Relaxed surfaces of AlOCl (Pmmn)

Miller indices refer to the conventional cell with roughly a = 3.6 Å, b = 3.1 Å, c = 7.6 Å. A slab's termination, or an adsorbate's site, needn't be the most stable one. Unless it was free, the lattice is the bulk crystal's, which may come from another functional.

A (001) slab (6 Al, 6 Cl and 6 O atoms), relaxed in r2SCAN+rVV10 with the first 6 atoms held:
18
Lattice="3.12 0 0 0 3.5985 0 0 0 34.3326" pbc="T T F"
Cl 0.78 0.9 14.684
Al 2.34 0.9 16.349
O 2.34 2.699 16.779
O 0.78 0.9 17.553
Al 0.78 2.699 17.984
Cl 2.34 2.699 19.648
Cl 0.78 0.9 6.877
Al 2.34 0.9 8.553
O 2.34 2.699 8.991
O 0.78 0.9 9.767
Al 0.78 2.699 10.205
Cl 2.34 2.699 11.88
Cl 0.78 0.9 22.452
Al 2.34 0.9 24.128
O 2.34 2.699 24.565
O 0.78 0.9 25.341
Al 0.78 2.699 25.779
Cl 2.34 2.699 27.455
